Relaxed structures: Fm-3m SrTe(100) on Fd-3m Si(111)

5 cells of SrTe(100) on 9 of Si(111), with [001] along [1-21]; the film is strained by +3.5% and −0.4% in the plane and −0.2% along its normal. The learned potential PET-MAD placed the film on the substrate, for up to three pairs of terminations. DFT then relaxed up to 6 Å on each side of the interface, with the rest of the substrate held and the rest of the film rigid, and the same atoms of each slab alone.

The interface (9 H, 144 Si, 30 Sr and 30 Te atoms), relaxed in r2SCAN+rVV10:
213
Lattice="0 6.6516 0 -17.2813 -3.3258 0 0 0 57.6" pbc="T T F"
H -17.27 -3.32 6.907
H -15.35 0.006 6.907
H -11.509 0.006 6.907
H -7.669 0.006 6.907
H -3.829 0.006 6.907
H -13.43 3.332 6.907
H -9.589 3.332 6.907
H -5.749 3.332 6.907
H -1.909 3.332 6.907
Si -17.273 -3.322 8.4
Si -15.352 0.004 8.4
Si -11.512 0.004 8.4
Si -7.672 0.004 8.4
Si -3.832 0.004 8.4
Si -13.432 3.33 8.4
Si -9.592 3.33 8.4
Si -5.752 3.33 8.4
Si -1.911 3.33 8.4
Si -15.354 -2.215 9.157
Si -11.513 -2.215 9.157
Si -17.274 1.111 9.157
Si -13.433 1.111 9.157
Si -9.593 1.111 9.157
Si -5.753 1.111 9.157
Si -1.912 1.111 9.157
Si -7.673 4.437 9.157
Si -3.833 4.437 9.157
Si -15.352 -2.214 11.505
Si -11.512 -2.214 11.505
Si -17.272 1.112 11.505
Si -13.432 1.112 11.505
Si -9.591 1.112 11.505
Si -5.751 1.112 11.505
Si -1.911 1.112 11.505
Si -7.671 4.438 11.505
Si -3.831 4.438 11.505
Si -17.272 -1.106 12.285
Si -13.431 -1.106 12.285
Si -9.591 -1.106 12.285
Si -5.751 -1.106 12.285
Si -15.352 2.22 12.285
Si -11.511 2.22 12.285
Si -7.671 2.22 12.285
Si -3.831 2.22 12.285
Si -1.911 5.546 12.285
Si -13.441 -1.109 14.632
Si -9.601 -1.109 14.632
Si -5.76 -1.109 14.632
Si -15.361 2.217 14.632
Si -11.521 2.217 14.632
Si -7.681 2.217 14.632
Si -3.84 2.217 14.632
Si 0 2.217 14.632
Si -1.92 5.543 14.632
Si -15.361 0 15.416
Si -11.521 0 15.416
Si -7.681 0 15.416
Si -3.84 0 15.416
Si 0 0 15.416
Si -13.441 3.326 15.416
Si -9.601 3.326 15.416
Si -5.76 3.326 15.416
Si -1.92 3.326 15.416
Si -15.361 0 17.767
Si -11.521 0 17.767
Si -7.681 0 17.767
Si -3.84 0 17.767
Si 0 0 17.767
Si -13.441 3.326 17.767
Si -9.601 3.326 17.767
Si -5.76 3.326 17.767
Si -1.92 3.326 17.767
Si -15.361 -2.217 18.551
Si -11.521 -2.217 18.551
Si -13.441 1.109 18.551
Si -9.601 1.109 18.551
Si -5.76 1.109 18.551
Si -1.92 1.109 18.551
Si -7.681 4.434 18.551
Si -3.84 4.434 18.551
Si 0 4.434 18.551
Si -15.361 -2.217 20.903
Si -11.521 -2.217 20.903
Si -13.441 1.109 20.903
Si -9.601 1.109 20.903
Si -5.76 1.109 20.903
Si -1.92 1.109 20.903
Si -7.681 4.434 20.903
Si -3.84 4.434 20.903
Si 0 4.434 20.903
Si -13.441 -1.109 21.687
Si -9.601 -1.109 21.687
Si -5.76 -1.109 21.687
Si -15.361 2.217 21.687
Si -11.521 2.217 21.687
Si -7.681 2.217 21.687
Si -3.84 2.217 21.687
Si 0 2.217 21.687
Si -1.92 5.543 21.687
Si -13.441 -1.109 24.038
Si -9.601 -1.109 24.038
Si -5.76 -1.109 24.038
Si -15.361 2.217 24.038
Si -11.521 2.217 24.038
Si -7.681 2.217 24.038
Si -3.84 2.217 24.038
Si 0 2.217 24.038
Si -1.92 5.543 24.038
Si -15.361 0 24.822
Si -11.521 0 24.822
Si -7.681 0 24.822
Si -3.84 0 24.822
Si 0 0 24.822
Si -13.441 3.326 24.822
Si -9.601 3.326 24.822
Si -5.76 3.326 24.822
Si -1.92 3.326 24.822
Si -15.361 -0.009 27.176
Si -11.524 0.016 27.178
Si -7.686 -0.009 27.176
Si -3.851 0.014 27.172
Si -13.451 3.342 27.194
Si -9.596 3.341 27.194
Si -5.757 3.314 27.175
Si -1.913 3.34 27.172
Si -0.008 6.64 27.176
Si -13.457 1.116 27.947
Si -9.591 1.116 27.947
Si -1.917 1.122 27.922
Si -3.848 4.447 27.922
Si -15.396 -2.219 27.987
Si -11.524 -2.196 27.965
Si -17.262 1.096 27.978
Si -5.785 1.096 27.977
Si -7.652 4.433 27.986
Si -3.772 4.388 30.25
Si -13.386 1.086 30.297
Si -9.664 1.085 30.296
Si -1.998 1.062 30.25
Si -11.525 4.429 30.314
Si -15.353 -2.18 30.388
Si -5.707 1.143 30.36
Si -7.698 4.471 30.387
Si -0.062 4.468 30.36
Si -15.327 2.197 31.027
Si -7.724 2.196 31.027
Si -0.116 2.206 31.04
Si -5.655 5.532 31.038
Si -13.409 -1.1 31.128
Si -9.64 -1.1 31.129
Si -11.524 2.234 31.103
Si -3.801 2.235 31.143
Si -1.968 5.561 31.142
Te -15.024 2.199 33.731
Te -8.038 2.199 33.731
Te -0.897 2.212 33.764
Te -4.879 5.536 33.765
Sr -14.797 -1.132 33.926
Sr -8.263 -1.132 33.929
Sr -4.635 2.201 34.019
Sr -1.149 5.527 34.021
Sr -11.532 2.204 34.124
Te -11.53 -1.116 34.243
Sr -1.109 2.222 37.248
Sr -4.677 5.548 37.249
Te -15.012 -1.105 37.299
Te -8.055 -1.105 37.301
Sr -14.986 2.221 37.279
Sr -8.081 2.221 37.279
Te -4.587 2.223 37.295
Te -1.198 5.549 37.297
Sr -11.534 -1.103 37.379
Te -11.534 2.223 37.39
Sr -14.99 -1.104 40.621
Te -11.534 -1.104 40.621
Sr -8.078 -1.104 40.621
Te -14.99 2.222 40.621
Sr -11.534 2.222 40.621
Te -8.078 2.222 40.621
Sr -4.621 2.222 40.621
Te -1.165 2.222 40.621
Te -4.621 5.548 40.621
Sr -1.165 5.548 40.621
Te -14.99 -1.104 43.953
Sr -11.534 -1.104 43.953
Te -8.078 -1.104 43.953
Sr -14.99 2.222 43.953
Te -11.534 2.222 43.953
Sr -8.078 2.222 43.953
Te -4.621 2.222 43.953
Sr -1.165 2.222 43.953
Sr -4.621 5.548 43.953
Te -1.165 5.548 43.953
Te -11.531 -1.098 47.248
Te -14.988 2.227 47.248
Te -8.075 2.227 47.248
Te -1.163 2.227 47.248
Te -4.619 5.553 47.248
Sr -14.981 -1.1 47.29
Sr -8.068 -1.1 47.29
Sr -11.524 2.226 47.29
Sr -4.612 2.226 47.29
Sr -1.156 5.552 47.29
Sr -11.53 -1.1 50.491
Sr -14.986 2.225 50.491
Sr -8.073 2.225 50.491
Sr -1.161 2.225 50.491
Sr -4.617 5.551 50.491
Te -14.987 -1.098 50.616
Te -8.075 -1.098 50.616
Te -11.531 2.228 50.616
Te -4.618 2.228 50.616
Te -1.162 5.553 50.616

The strained slab of Fm-3m SrTe(100) alone (30 Sr and 30 Te atoms), relaxed in r2SCAN+rVV10:
60
Lattice="0 6.6516 0 -17.2813 -3.3258 0 0 0 30.24" pbc="T T F"
Te -11.542 -1.098 6.792
Te -14.998 2.227 6.792
Te -8.086 2.227 6.792
Te -1.173 2.227 6.792
Te -4.629 5.553 6.792
Sr -14.997 -1.101 6.916
Sr -8.085 -1.101 6.916
Sr -11.541 2.225 6.916
Sr -4.628 2.225 6.916
Sr -1.172 5.551 6.916
Sr -11.542 -1.102 10.117
Sr -14.998 2.224 10.117
Sr -8.086 2.224 10.117
Sr -1.173 2.224 10.117
Sr -4.629 5.549 10.117
Te -14.998 -1.1 10.159
Te -8.086 -1.1 10.159
Te -11.542 2.226 10.159
Te -4.63 2.226 10.159
Te -1.173 5.552 10.159
Sr -15.001 -1.104 13.453
Te -11.545 -1.104 13.453
Sr -8.088 -1.104 13.453
Te -15.001 2.222 13.453
Sr -11.545 2.222 13.453
Te -8.088 2.222 13.453
Sr -4.632 2.222 13.453
Te -1.176 2.222 13.453
Te -4.632 5.548 13.453
Sr -1.176 5.548 13.453
Te -15.001 -1.104 16.785
Sr -11.545 -1.104 16.785
Te -8.088 -1.104 16.785
Sr -15.001 2.222 16.785
Te -11.545 2.222 16.785
Sr -8.088 2.222 16.785
Te -4.632 2.222 16.785
Sr -1.176 2.222 16.785
Sr -4.632 5.548 16.785
Te -1.176 5.548 16.785
Sr -14.991 -1.1 20.122
Te -11.542 -1.098 20.08
Sr -8.079 -1.1 20.122
Te -14.998 2.228 20.08
Sr -11.535 2.226 20.122
Te -8.086 2.228 20.08
Sr -4.623 2.226 20.122
Te -1.173 2.228 20.08
Te -4.63 5.553 20.08
Sr -1.166 5.552 20.122
Sr -11.54 -1.1 23.323
Sr -14.996 2.226 23.323
Sr -8.084 2.226 23.323
Sr -1.171 2.226 23.323
Sr -4.628 5.551 23.323
Te -14.998 -1.098 23.448
Te -8.085 -1.098 23.448
Te -11.542 2.228 23.448
Te -4.629 2.228 23.448
Te -1.173 5.554 23.448
